Relaxed structures from a DFT study of these cases:
- Hf(NO3)4 adsorbed on a full inhibitor layer of (dimethylamino)trimethylsilane (bound by SiMe3(NMe2) → SiC5H14N* + ½ H2; 1.9 per nm²) on bare Ru(0001)
- the reaction Hf(NO3)4 → HfN4O12* (with its ring open) at a full inhibitor layer of (dimethylamino)trimethylsilane (bound by SiMe3(NMe2) → SiC5H14N* + ½ H2; 1.9 per nm²) on bare Ru(0001)
- the reaction Hf(NO3)4 → Hf(NO3)4* (between the inhibitors) at a full inhibitor layer of (dimethylamino)trimethylsilane (bound by SiMe3(NMe2) → SiC5H14N* + ½ H2; 1.9 per nm²) on bare Ru(0001)
- Hf(NO3)4 adsorbed on a full inhibitor layer of (dimethylamino)trimethylsilane (bound by SiMe3(NMe2) → SiC5H14N* + ½ H2; 1.9 per nm²), less one molecule per cell, on bare Ru(0001)
- the reaction Hf(NO3)4 → HfN4O12* (with its ring open) at a full inhibitor layer of (dimethylamino)trimethylsilane (bound by SiMe3(NMe2) → SiC5H14N* + ½ H2; 1.9 per nm²), less one molecule per cell, on bare Ru(0001)

They can include metastable forms and reference structures, such as a clean host or a free molecule. Learned potentials proposed many of the starting structures, and made any amorphous part.

A slab (C15H42HfN7O12Ru100Si3), relaxed in r2SCAN+rVV10 with the first 50 atoms held:
180
Lattice="13.485 0 0 -6.7425 11.6784 0 0 0 30" pbc="T T F"
Ru 0 1.557 6
Ru 2.697 1.557 6
Ru 5.394 1.557 6
Ru 8.091 1.557 6
Ru 10.788 1.557 6
Ru -1.349 3.893 6
Ru 1.348 3.893 6
Ru 4.045 3.893 6
Ru 6.742 3.893 6
Ru 9.439 3.893 6
Ru -2.697 6.229 6
Ru 0 6.229 6
Ru 2.697 6.229 6
Ru 5.394 6.229 6
Ru 8.091 6.229 6
Ru -4.046 8.564 6
Ru -1.349 8.564 6
Ru 1.348 8.564 6
Ru 4.045 8.564 6
Ru 6.742 8.564 6
Ru -5.394 10.9 6
Ru -2.697 10.9 6
Ru 0 10.9 6
Ru 2.697 10.9 6
Ru 5.394 10.9 6
Ru 1.348 0.779 8.126
Ru 4.045 0.779 8.126
Ru 6.742 0.779 8.126
Ru 9.439 0.779 8.126
Ru 12.136 0.779 8.126
Ru 0 3.114 8.126
Ru 2.697 3.114 8.126
Ru 5.394 3.114 8.126
Ru 8.091 3.114 8.126
Ru 10.788 3.114 8.126
Ru -1.349 5.45 8.126
Ru 1.348 5.45 8.126
Ru 4.045 5.45 8.126
Ru 6.742 5.45 8.126
Ru 9.439 5.45 8.126
Ru -2.697 7.786 8.126
Ru 0 7.786 8.126
Ru 2.697 7.786 8.126
Ru 5.394 7.786 8.126
Ru 8.091 7.786 8.126
Ru -4.046 10.121 8.126
Ru -1.349 10.121 8.126
Ru 1.348 10.121 8.126
Ru 4.045 10.121 8.126
Ru 6.742 10.121 8.126
Ru 0.003 1.568 10.25
Ru 2.695 1.563 10.248
Ru 4.052 3.902 10.25
Ru 0.003 6.219 10.249
Ru 8.078 6.226 10.246
Ru -1.343 8.562 10.249
Ru 4.035 8.566 10.249
Ru 0.011 10.892 10.247
Ru 5.397 1.564 10.256
Ru 8.091 1.562 10.253
Ru 10.784 1.553 10.254
Ru -1.336 3.89 10.256
Ru 1.345 3.888 10.26
Ru 6.74 3.903 10.256
Ru 9.444 3.889 10.251
Ru -2.694 6.222 10.255
Ru 2.696 6.229 10.259
Ru 5.398 6.225 10.262
Ru -4.059 8.555 10.251
Ru 1.347 8.572 10.263
Ru 6.737 8.561 10.253
Ru -5.397 10.914 10.254
Ru -2.684 10.895 10.252
Ru 2.688 10.891 10.259
Ru 5.385 10.899 10.256
Ru 1.34 0.746 12.328
Ru 4.061 0.794 12.282
Ru 6.733 0.817 12.279
Ru 9.461 0.792 12.293
Ru 12.104 0.757 12.279
Ru 2.732 3.126 12.311
Ru 5.4 3.098 12.291
Ru 8.1 3.086 12.291
Ru 10.771 3.118 12.292
Ru 9.48 5.438 12.276
Ru -1.368 5.455 12.285
Ru 1.377 5.465 12.29
Ru 4.018 5.46 12.291
Ru -2.689 7.763 12.28
Ru 0.001 7.752 12.313
Ru 2.704 7.758 12.29
Ru 5.365 7.801 12.314
Ru 8.124 7.797 12.326
Ru -4.043 10.123 12.278
Ru -1.379 10.141 12.323
Ru 4.058 10.134 12.292
Ru 6.72 10.126 12.285
Ru -0.005 3.106 12.39
Ru 6.759 5.446 12.389
Ru 1.336 10.136 12.395
C 1.24 0.323 14.42
H 0.193 7.283 14.408
H 4.857 7.784 14.436
C 8.497 7.983 14.42
C -1.772 10.376 14.407
H 3.064 3.473 14.456
H 8.043 3.581 14.599
N 6.94 5.401 14.646
H 9.064 0.407 14.72
H 7.289 0.585 14.745
N -0.063 3.055 14.651
H 11.3 3.196 14.659
H 9.045 5.06 14.666
H -4.004 7.595 14.725
H -2.669 9.829 14.741
N 1.243 10.253 14.664
H -6.375 11.392 14.71
H -1.903 11.423 14.721
H 1.045 4.863 14.805
H -0.722 5.046 14.844
H -5.037 9.03 14.76
H -4.608 11.466 14.775
H 11.933 1.542 14.863
H 5.677 3.721 14.856
H 4.845 5.285 14.945
H 2.337 8.452 14.896
H 3.317 9.934 14.882
C 8.117 4.595 15.03
C -1.384 2.593 15.119
C 1.386 11.654 15.107
C 0.115 4.423 15.18
C 5.751 4.748 15.237
C 2.377 9.492 15.231
Si 1.209 1.93 15.331
C 2.835 2.845 15.34
Si 7.162 7.083 15.328
C -0.285 7.766 15.286
C 5.507 7.943 15.32
Si -0.346 9.628 15.315
H 3.661 2.136 15.445
H -1.297 7.358 15.364
H 5.649 9.022 15.425
H 8.185 4.487 16.116
H 0.289 7.403 16.146
H 8.155 0.036 16.202
H -1.465 2.71 16.206
H 2.871 3.53 16.194
H 4.906 7.6 16.17
H 0.125 4.43 16.279
H 5.823 4.7 16.331
H 2.373 9.526 16.329
O 4.242 11.577 16.788
O 9.876 1.791 17.021
C 0.774 1.635 17.134
C 7.638 6.895 17.132
C -0.441 10.093 17.13
H -0.071 0.954 17.252
H 8.659 6.534 17.263
H -0.676 11.146 17.29
N 10.442 0.712 17.483
H 1.637 1.16 17.611
H 7.58 7.884 17.597
H -1.257 9.513 17.573
H 0.561 2.548 17.698
H 6.974 6.235 17.697
H 0.461 9.856 17.7
O 5.756 1.979 17.778
O 7.53 3.266 18.012
O 9.951 4.45 18.094
N 6.859 2.169 18.205
O -1.447 5.146 18.183
N -2.295 4.354 18.471
O 10.356 0.631 18.768
O 7.538 1.304 18.893
Hf 9.34 2.555 19.003
O 11.4 3.286 19.176
O 8.646 3.789 20.656
O 9.55 1.877 21.05
N 9.014 2.94 21.573
O 8.874 3.114 22.738

A slab (C15H42HfN7O12Ru100Si3), relaxed in r2SCAN+rVV10 with the first 50 atoms held:
180
Lattice="13.485 0 0 -6.7425 11.6784 0 0 0 30" pbc="T T F"
Ru 0 1.557 6
Ru 2.697 1.557 6
Ru 5.394 1.557 6
Ru 8.091 1.557 6
Ru 10.788 1.557 6
Ru -1.349 3.893 6
Ru 1.348 3.893 6
Ru 4.045 3.893 6
Ru 6.742 3.893 6
Ru 9.439 3.893 6
Ru -2.697 6.229 6
Ru 0 6.229 6
Ru 2.697 6.229 6
Ru 5.394 6.229 6
Ru 8.091 6.229 6
Ru -4.046 8.564 6
Ru -1.349 8.564 6
Ru 1.348 8.564 6
Ru 4.045 8.564 6
Ru 6.742 8.564 6
Ru -5.394 10.9 6
Ru -2.697 10.9 6
Ru 0 10.9 6
Ru 2.697 10.9 6
Ru 5.394 10.9 6
Ru 1.348 0.779 8.126
Ru 4.045 0.779 8.126
Ru 6.742 0.779 8.126
Ru 9.439 0.779 8.126
Ru 12.136 0.779 8.126
Ru 0 3.114 8.126
Ru 2.697 3.114 8.126
Ru 5.394 3.114 8.126
Ru 8.091 3.114 8.126
Ru 10.788 3.114 8.126
Ru -1.349 5.45 8.126
Ru 1.348 5.45 8.126
Ru 4.045 5.45 8.126
Ru 6.742 5.45 8.126
Ru 9.439 5.45 8.126
Ru -2.697 7.786 8.126
Ru 0 7.786 8.126
Ru 2.697 7.786 8.126
Ru 5.394 7.786 8.126
Ru 8.091 7.786 8.126
Ru -4.046 10.121 8.126
Ru -1.349 10.121 8.126
Ru 1.348 10.121 8.126
Ru 4.045 10.121 8.126
Ru 6.742 10.121 8.126
Ru 0.005 1.56 10.236
Ru 2.687 1.564 10.249
Ru -1.342 3.9 10.249
Ru 0.004 6.228 10.233
Ru -4.057 8.557 10.212
Ru -1.332 8.56 10.243
Ru 6.74 8.572 10.224
Ru -5.394 10.901 10.233
Ru -2.702 10.894 10.244
Ru 2.695 10.903 10.249
Ru 5.405 1.565 10.252
Ru 8.093 1.559 10.253
Ru 10.792 1.561 10.26
Ru 1.348 3.877 10.26
Ru 4.048 3.894 10.254
Ru 6.736 3.91 10.264
Ru 9.437 3.893 10.258
Ru -2.683 6.219 10.251
Ru 2.697 6.231 10.258
Ru 5.402 6.231 10.26
Ru 8.07 6.223 10.253
Ru 1.356 8.568 10.256
Ru 4.039 8.564 10.25
Ru 0.012 10.903 10.26
Ru 5.404 10.914 10.262
Ru 12.141 0.745 12.291
Ru 4.059 0.771 12.321
Ru 6.745 0.815 12.288
Ru 9.465 0.816 12.284
Ru 5.389 3.098 12.291
Ru 8.095 3.087 12.295
Ru 10.759 3.129 12.293
Ru 2.718 3.162 12.316
Ru -1.338 5.466 12.282
Ru 1.362 5.464 12.28
Ru 4.022 5.459 12.296
Ru 9.449 5.477 12.308
Ru -2.704 7.805 12.271
Ru 2.718 7.758 12.291
Ru 5.389 7.823 12.285
Ru 8.139 7.779 12.314
Ru -1.325 10.083 12.311
Ru 4.086 10.137 12.285
Ru 6.719 10.116 12.296
Ru -4.06 10.181 12.316
Ru -0.05 3.134 12.381
Ru 6.697 5.445 12.406
Ru -0.012 7.815 12.357
Ru 1.408 10.151 12.389
Ru 1.383 0.785 12.529
C -4.025 11.532 13.837
H 3.686 0.494 14.103
C 9.054 6.995 14.097
H 9.424 5.918 14.24
C -0.83 8.683 14.164
H -1.272 9.745 14.237
N -0.246 3.138 14.566
H -3.634 7.597 14.564
H -1.614 8.064 14.625
H 5.633 8.438 14.608
H 8.351 0.718 14.731
Si 0.998 1.775 14.659
H 11.609 1.784 14.68
H 11.16 3.512 14.728
N 6.666 5.448 14.707
N 1.553 10.279 14.68
H 1.083 4.76 14.788
H 2.224 7.056 14.835
H 3.427 9.286 14.776
H -4.222 11.142 14.84
H 3.514 11.064 14.816
H 6.719 0.026 14.872
H 6.762 3.342 14.875
H 2.969 3.358 14.877
H 8.344 4.144 14.914
H 4.778 4.542 14.939
H -0.641 5.184 14.879
H 4.727 6.313 14.865
C -1.577 2.767 15.054
C 7.304 4.221 15.241
C 0.109 4.429 15.157
C 5.288 5.459 15.249
Si 7.574 6.927 15.245
C 2.95 10.19 15.163
C 1.025 11.574 15.164
H 6.979 9.311 15.305
C 6.409 8.38 15.383
Si 0.578 8.901 15.356
C 2.472 2.608 15.506
H 12.888 0.082 15.674
C 1.69 7.45 15.707
H 3.227 1.864 15.768
C 0.288 0.635 15.994
H 11.895 2.729 16.149
H 1.07 6.644 16.107
H 7.274 4.216 16.335
H 0.14 4.366 16.254
H 5.297 5.491 16.348
H 2.995 10.178 16.259
H -5.704 11.582 16.301
H 1.104 11.639 16.253
H 2.16 3.105 16.43
H 5.913 8.37 16.361
H 2.415 7.712 16.482
H 0.029 1.214 16.887
H 9.003 5.946 17.045
C 8.201 6.679 16.991
C -0.106 9.401 17.029
H -0.84 10.206 16.973
H 8.595 7.636 17.347
O 9.763 3.736 17.389
O 10.225 0.873 17.467
O -2.004 5.106 17.531
H -0.606 8.531 17.466
O 7.593 2.165 17.646
H 7.412 6.38 17.688
H 0.673 9.704 17.735
N 10.846 4.183 17.954
O 5.882 0.864 18.114
O 4.727 10.848 18.114
N 10.831 0.147 18.367
N 6.974 1.274 18.364
Hf 9.356 2.247 18.93
O 11.15 3.509 19.017
O 7.692 0.885 19.371
O 10.642 0.611 19.563
O 8.254 3.878 19.877
O 9.394 2.514 21.089
N 8.628 3.559 21.083
O 8.305 4.157 22.056

A slab (C15H42HfN7O12Ru100Si3), relaxed in r2SCAN+rVV10 with the first 50 atoms held:
180
Lattice="13.485 0 0 -6.7425 11.6784 0 0 0 30" pbc="T T F"
Ru 0 1.557 6
Ru 2.697 1.557 6
Ru 5.394 1.557 6
Ru 8.091 1.557 6
Ru 10.788 1.557 6
Ru -1.349 3.893 6
Ru 1.348 3.893 6
Ru 4.045 3.893 6
Ru 6.742 3.893 6
Ru 9.439 3.893 6
Ru -2.697 6.229 6
Ru 0 6.229 6
Ru 2.697 6.229 6
Ru 5.394 6.229 6
Ru 8.091 6.229 6
Ru -4.046 8.564 6
Ru -1.349 8.564 6
Ru 1.348 8.564 6
Ru 4.045 8.564 6
Ru 6.742 8.564 6
Ru -5.394 10.9 6
Ru -2.697 10.9 6
Ru 0 10.9 6
Ru 2.697 10.9 6
Ru 5.394 10.9 6
Ru 1.348 0.779 8.126
Ru 4.045 0.779 8.126
Ru 6.742 0.779 8.126
Ru 9.439 0.779 8.126
Ru 12.136 0.779 8.126
Ru 0 3.114 8.126
Ru 2.697 3.114 8.126
Ru 5.394 3.114 8.126
Ru 8.091 3.114 8.126
Ru 10.788 3.114 8.126
Ru -1.349 5.45 8.126
Ru 1.348 5.45 8.126
Ru 4.045 5.45 8.126
Ru 6.742 5.45 8.126
Ru 9.439 5.45 8.126
Ru -2.697 7.786 8.126
Ru 0 7.786 8.126
Ru 2.697 7.786 8.126
Ru 5.394 7.786 8.126
Ru 8.091 7.786 8.126
Ru -4.046 10.121 8.126
Ru -1.349 10.121 8.126
Ru 1.348 10.121 8.126
Ru 4.045 10.121 8.126
Ru 6.742 10.121 8.126
Ru 0.005 1.568 10.198
Ru 4.055 3.895 10.245
Ru 2.704 6.234 10.248
Ru 5.399 6.226 10.248
Ru -1.344 8.563 10.236
Ru 4.045 8.562 10.245
Ru 6.738 8.554 10.216
Ru -5.408 10.908 10.243
Ru -2.687 10.899 10.213
Ru 0.011 10.907 10.227
Ru 5.387 10.907 10.249
Ru 5.403 1.538 10.278
Ru 8.099 1.546 10.27
Ru 2.686 1.566 10.25
Ru 10.784 1.559 10.268
Ru -1.341 3.895 10.275
Ru 1.332 3.88 10.263
Ru 6.743 3.896 10.26
Ru 9.433 3.902 10.267
Ru -2.695 6.216 10.271
Ru 0 6.217 10.261
Ru 8.091 6.215 10.272
Ru -4.036 8.553 10.255
Ru 1.35 8.563 10.251
Ru 2.693 10.905 10.259
Ru 4.006 0.781 12.307
Ru 6.751 0.802 12.336
Ru 12.163 0.777 12.285
Ru 2.751 3.14 12.28
Ru 5.353 3.101 12.285
Ru 8.124 3.123 12.291
Ru 10.746 3.139 12.296
Ru 1.41 5.445 12.324
Ru 4.04 5.45 12.265
Ru 9.438 5.444 12.303
Ru -2.702 7.819 12.32
Ru 0.043 7.776 12.269
Ru 2.717 7.799 12.277
Ru 5.419 7.807 12.329
Ru 8.082 7.792 12.299
Ru 1.358 10.101 12.297
Ru 4.031 10.114 12.28
Ru 6.709 10.067 12.294
Ru -4.082 10.173 12.251
Ru 1.411 0.737 12.398
Ru 9.47 0.772 12.405
Ru 6.707 5.44 12.414
Ru -1.352 5.487 12.409
Ru -1.323 10.086 12.357
Ru -0.002 3.165 12.472
C 0.09 1.565 13.705
O -4.089 11.556 13.927
H 12.522 1.032 13.992
C 6.702 8.428 14.014
N -1.943 9.692 14.139
H 7.799 8.109 14.199
H 2.205 5.674 14.339
O -2.641 8.589 14.282
C 6.724 1.236 14.411
H 1.244 9.47 14.418
H 6.681 9.476 14.408
H 7.042 2.27 14.623
Si 0.02 4.231 14.592
N -1.124 5.655 14.638
H 0.349 7.194 14.623
N 9.566 0.608 14.72
H 0.482 1.535 14.72
N 6.419 5.617 14.745
H 3.434 7.427 14.698
H 3.629 10.323 14.656
H 5.716 1.128 14.823
H 10.88 2.26 14.761
H 4.431 4.889 14.838
H 8.072 4.328 14.92
H 5.675 3.642 14.965
H 10.606 4.531 14.964
C 1.721 4.946 15.023
H 4.81 11.59 15.047
H 9.195 2.648 15.125
H 2.396 4.091 15.094
H 8.452 6.035 15.138
H -3.051 6.289 15.141
C -0.497 6.85 15.235
O -2.029 10.471 15.192
C 3.783 11.266 15.2
C 9.98 1.908 15.277
C 5.413 4.664 15.253
C -2.399 5.437 15.335
Si 5.912 7.294 15.278
H -1.229 7.643 15.322
Si 7.909 0.194 15.36
C 7.716 5.263 15.359
C 1.054 10.013 15.364
C 4.079 7.495 15.576
H 0.06 9.726 15.701
Hf -3.849 11.24 15.874
O -6.101 11.294 15.853
O 2.634 1.792 15.968
H 1.687 5.448 15.996
H 3.962 8.498 16
H 1.781 9.618 16.079
C -0.329 3.338 16.225
H -0.116 6.625 16.239
O -4.488 9.194 16.207
H -1.196 2.682 16.252
H 5.353 4.703 16.349
H 3.735 6.786 16.333
H 3.654 11.074 16.274
H 10.194 1.831 16.35
H 7.631 5.147 16.446
H -2.252 5.358 16.419
H 0.551 2.753 16.497
N 3.596 1.954 16.808
O 4.244 0.864 17.037
H -0.454 4.095 17.006
C 6.57 7.538 17.014
H 7.639 7.391 17.132
N -3.628 8.873 17.137
N -6.238 11.448 17.128
C 7.851 0.68 17.172
H 7.838 1.763 17.316
O 3.862 3.001 17.315
H 6.333 8.558 17.332
O -3.508 7.737 17.509
H 6.918 0.291 17.59
O -2.961 9.85 17.567
H 6.049 6.863 17.701
O -5.125 11.545 17.746
O 6.176 11.492 17.664
H 8.672 0.266 17.763

A slab (C15H42HfN7O12Ru100Si3), relaxed in r2SCAN+rVV10 with the first 50 atoms held:
180
Lattice="13.485 0 0 -6.7425 11.6784 0 0 0 30" pbc="T T F"
Ru 0 1.557 6
Ru 2.697 1.557 6
Ru 5.394 1.557 6
Ru 8.091 1.557 6
Ru 10.788 1.557 6
Ru -1.349 3.893 6
Ru 1.348 3.893 6
Ru 4.045 3.893 6
Ru 6.742 3.893 6
Ru 9.439 3.893 6
Ru -2.697 6.229 6
Ru 0 6.229 6
Ru 2.697 6.229 6
Ru 5.394 6.229 6
Ru 8.091 6.229 6
Ru -4.046 8.564 6
Ru -1.349 8.564 6
Ru 1.348 8.564 6
Ru 4.045 8.564 6
Ru 6.742 8.564 6
Ru -5.394 10.9 6
Ru -2.697 10.9 6
Ru 0 10.9 6
Ru 2.697 10.9 6
Ru 5.394 10.9 6
Ru 1.348 0.779 8.126
Ru 4.045 0.779 8.126
Ru 6.742 0.779 8.126
Ru 9.439 0.779 8.126
Ru 12.136 0.779 8.126
Ru 0 3.114 8.126
Ru 2.697 3.114 8.126
Ru 5.394 3.114 8.126
Ru 8.091 3.114 8.126
Ru 10.788 3.114 8.126
Ru -1.349 5.45 8.126
Ru 1.348 5.45 8.126
Ru 4.045 5.45 8.126
Ru 6.742 5.45 8.126
Ru 9.439 5.45 8.126
Ru -2.697 7.786 8.126
Ru 0 7.786 8.126
Ru 2.697 7.786 8.126
Ru 5.394 7.786 8.126
Ru 8.091 7.786 8.126
Ru -4.046 10.121 8.126
Ru -1.349 10.121 8.126
Ru 1.348 10.121 8.126
Ru 4.045 10.121 8.126
Ru 6.742 10.121 8.126
Ru 0.005 1.569 10.198
Ru 4.055 3.895 10.245
Ru 2.704 6.234 10.248
Ru 5.399 6.227 10.248
Ru -1.343 8.563 10.236
Ru 4.045 8.561 10.245
Ru 6.738 8.554 10.216
Ru -5.408 10.909 10.243
Ru -2.688 10.9 10.213
Ru 0.011 10.906 10.227
Ru 5.404 1.538 10.278
Ru 8.099 1.547 10.269
Ru 2.686 1.567 10.251
Ru 10.784 1.559 10.268
Ru -1.34 3.894 10.276
Ru 1.332 3.879 10.262
Ru 6.743 3.896 10.26
Ru 9.433 3.902 10.267
Ru -2.695 6.216 10.271
Ru -0.001 6.219 10.26
Ru 8.092 6.215 10.273
Ru -4.036 8.552 10.255
Ru 1.35 8.562 10.251
Ru 2.693 10.905 10.259
Ru 5.387 10.907 10.251
Ru 4.006 0.782 12.306
Ru 6.751 0.804 12.334
Ru 12.163 0.777 12.287
Ru 2.75 3.141 12.282
Ru 5.353 3.1 12.284
Ru 8.122 3.123 12.29
Ru 10.747 3.139 12.297
Ru 1.406 5.447 12.317
Ru 4.038 5.449 12.266
Ru 9.438 5.444 12.304
Ru -2.701 7.818 12.32
Ru 0.044 7.775 12.27
Ru 2.717 7.797 12.277
Ru 5.42 7.808 12.328
Ru 8.081 7.792 12.3
Ru 1.358 10.102 12.297
Ru 4.031 10.113 12.28
Ru 6.709 10.068 12.294
Ru -4.082 10.173 12.251
Ru 1.413 0.737 12.399
Ru 9.466 0.773 12.403
Ru 6.707 5.441 12.413
Ru -1.35 5.486 12.41
Ru -1.324 10.084 12.358
Ru -0.001 3.165 12.474
C 0.096 1.565 13.707
O -4.09 11.555 13.928
H 12.53 1.031 13.994
C 6.698 8.427 14.016
N -1.944 9.688 14.138
H 7.794 8.107 14.201
O -2.64 8.582 14.28
C 6.709 1.23 14.411
H 2.174 5.667 14.393
H 1.256 9.468 14.413
H 6.677 9.476 14.41
H 7.015 2.267 14.629
Si 0.011 4.218 14.604
N -1.129 5.647 14.642
H 0.353 7.176 14.637
N 9.554 0.616 14.717
H 0.488 1.536 14.722
N 6.405 5.619 14.747
H 3.426 7.409 14.687
H 3.641 10.341 14.661
H 5.701 1.109 14.819
H 10.86 2.272 14.759
H 4.411 4.902 14.8
H 8.048 4.321 14.936
H 5.646 3.648 14.957
H 10.597 4.526 14.959
H 9.17 2.658 15.095
H 2.386 4.07 15.112
C 1.706 4.922 15.064
H -3.06 6.285 15.125
H 4.802 11.621 15.061
C 5.384 4.672 15.236
H 8.433 6.025 15.178
C -0.501 6.839 15.242
O -2.031 10.464 15.193
C 3.778 11.286 15.207
C 9.955 1.923 15.267
C -2.41 5.433 15.329
Si 5.902 7.298 15.278
H -1.229 7.637 15.318
Si 7.9 0.192 15.358
C 7.69 5.253 15.377
C 1.057 10.011 15.357
C 4.068 7.504 15.566
H 0.062 9.716 15.687
Hf -3.852 11.23 15.875
O -6.103 11.299 15.858
O 2.65 1.783 15.981
H 3.945 8.518 15.961
H 1.669 5.393 16.052
H 1.781 9.619 16.077
H -1.207 2.63 16.235
C -0.36 3.31 16.226
O -4.502 9.184 16.194
H 10.154 1.858 16.344
H 5.299 4.714 16.33
H -0.134 6.616 16.251
H 3.722 6.815 16.341
H 3.644 11.093 16.28
H -2.272 5.36 16.415
H 0.531 2.748 16.514
H 7.586 5.127 16.462
N 3.616 1.932 16.818
O 4.252 0.836 17.045
H -0.521 4.061 17.006
C 6.552 7.541 17.018
H 7.619 7.383 17.143
N -3.645 8.853 17.124
N -6.237 11.453 17.133
C 7.837 0.674 17.17
H 7.802 1.756 17.315
O 3.897 2.976 17.326
H 6.323 8.564 17.331
O -3.533 7.714 17.49
H 6.912 0.266 17.589
O -2.971 9.823 17.558
H 6.019 6.873 17.702
O 6.178 11.511 17.67
H 8.666 0.275 17.761
O -5.123 11.536 17.751

A slab (C10H28HfN6O12Ru100Si2), relaxed in r2SCAN+rVV10 with the first 50 atoms held:
159
Lattice="13.485 0 0 -6.7425 11.6784 0 0 0 25" pbc="T T F"
Ru 0 1.557 6
Ru 2.697 1.557 6
Ru 5.394 1.557 6
Ru 8.091 1.557 6
Ru 10.788 1.557 6
Ru -1.349 3.893 6
Ru 1.348 3.893 6
Ru 4.045 3.893 6
Ru 6.742 3.893 6
Ru 9.439 3.893 6
Ru -2.697 6.229 6
Ru 0 6.229 6
Ru 2.697 6.229 6
Ru 5.394 6.229 6
Ru 8.091 6.229 6
Ru -4.046 8.564 6
Ru -1.349 8.564 6
Ru 1.348 8.564 6
Ru 4.045 8.564 6
Ru 6.742 8.564 6
Ru -5.394 10.9 6
Ru -2.697 10.9 6
Ru 0 10.9 6
Ru 2.697 10.9 6
Ru 5.394 10.9 6
Ru 1.348 0.779 8.126
Ru 4.045 0.779 8.126
Ru 6.742 0.779 8.126
Ru 9.439 0.779 8.126
Ru 12.136 0.779 8.126
Ru 0 3.114 8.126
Ru 2.697 3.114 8.126
Ru 5.394 3.114 8.126
Ru 8.091 3.114 8.126
Ru 10.788 3.114 8.126
Ru -1.349 5.45 8.126
Ru 1.348 5.45 8.126
Ru 4.045 5.45 8.126
Ru 6.742 5.45 8.126
Ru 9.439 5.45 8.126
Ru -2.697 7.786 8.126
Ru 0 7.786 8.126
Ru 2.697 7.786 8.126
Ru 5.394 7.786 8.126
Ru 8.091 7.786 8.126
Ru -4.046 10.121 8.126
Ru -1.349 10.121 8.126
Ru 1.348 10.121 8.126
Ru 4.045 10.121 8.126
Ru 6.742 10.121 8.126
Ru -0.001 1.567 10.245
Ru 6.75 3.888 10.249
Ru 5.393 6.231 10.222
Ru 8.1 6.23 10.243
Ru -1.352 8.56 10.232
Ru 4.047 8.571 10.243
Ru -2.686 10.892 10.25
Ru 2.691 1.564 10.264
Ru 5.394 1.563 10.263
Ru 8.092 1.562 10.254
Ru 10.783 1.558 10.259
Ru -1.343 3.892 10.258
Ru 1.343 3.89 10.263
Ru 4.046 3.904 10.263
Ru 9.442 3.892 10.251
Ru -2.7 6.228 10.26
Ru 0 6.223 10.254
Ru 2.686 6.222 10.253
Ru -4.043 8.565 10.264
Ru 1.339 8.578 10.261
Ru 6.735 8.565 10.261
Ru -5.397 10.912 10.258
Ru 0.005 10.89 10.254
Ru 2.688 10.893 10.256
Ru 5.39 10.902 10.255
Ru 1.337 0.744 12.319
Ru 4.054 0.774 12.283
Ru 6.754 0.82 12.282
Ru 9.456 0.789 12.301
Ru 12.114 0.757 12.28
Ru 2.726 3.136 12.342
Ru 5.435 3.093 12.302
Ru 8.107 3.11 12.301
Ru 10.759 3.127 12.299
Ru 6.768 5.445 12.301
Ru -1.37 5.464 12.287
Ru 1.346 5.476 12.283
Ru 4.053 5.507 12.313
Ru 9.453 5.453 12.305
Ru -2.716 7.764 12.297
Ru -0.016 7.762 12.305
Ru 2.664 7.785 12.272
Ru 5.368 7.779 12.339
Ru 8.123 7.797 12.299
Ru -4.07 10.104 12.293
Ru -1.375 10.148 12.33
Ru 4.077 10.132 12.289
Ru 6.735 10.09 12.301
Ru -0.008 3.111 12.379
Ru 1.355 10.136 12.391
O 4.862 6.518 14.026
H 3.18 3.726 14.144
N 6.09 5.778 14.265
C 1.387 0.405 14.419
H 0.051 7.367 14.449
C -1.572 10.633 14.398
H 5.206 0.03 14.645
H 9.444 0.193 14.629
N -0.034 3.066 14.626
N 1.414 10.181 14.648
H 11.331 3.038 14.708
H -4.426 11.592 14.749
H 12.097 1.431 14.797
H -0.848 5.005 14.829
H 0.931 4.952 14.807
H 2.294 8.243 14.767
H 3.444 9.598 14.823
H -2.519 10.245 14.8
H -6.181 11.456 14.779
H 7.723 0.576 14.897
C 2.93 3.058 15.022
O 5.727 4.629 14.97
C -1.299 2.478 15.112
O 6.846 6.518 15.141
C 1.773 11.535 15.122
Si 1.366 2.062 15.228
H 3.808 2.427 15.183
C 0.031 4.441 15.166
C 2.455 9.256 15.152
C -0.38 7.896 15.323
Si -0.231 9.756 15.323
H -1.431 7.602 15.379
H 2.946 3.816 15.814
H -1.363 2.528 16.205
O 8.835 4.484 16.18
H 0.143 7.476 16.19
H 2.458 9.218 16.25
H 1.957 11.541 16.201
O 9.421 2.382 16.291
H 0.035 4.436 16.264
N 8.589 3.238 16.388
O 7.368 3.002 16.703
Hf 6.773 5.155 16.682
C 1.166 1.873 17.083
C -0.259 10.289 17.121
H -0.311 11.374 17.234
H 0.341 1.211 17.353
H 2.083 1.419 17.47
H 1.041 2.821 17.613
O 5.038 4.109 17.611
O 5.065 6.256 17.557
O 7.921 6.831 17.55
H -1.154 9.865 17.585
H 0.599 9.929 17.694
N 4.385 5.195 17.827
O 3.253 5.218 18.213
N 8.11 6.263 18.693
O 7.556 5.098 18.774
O 8.732 6.758 19.579
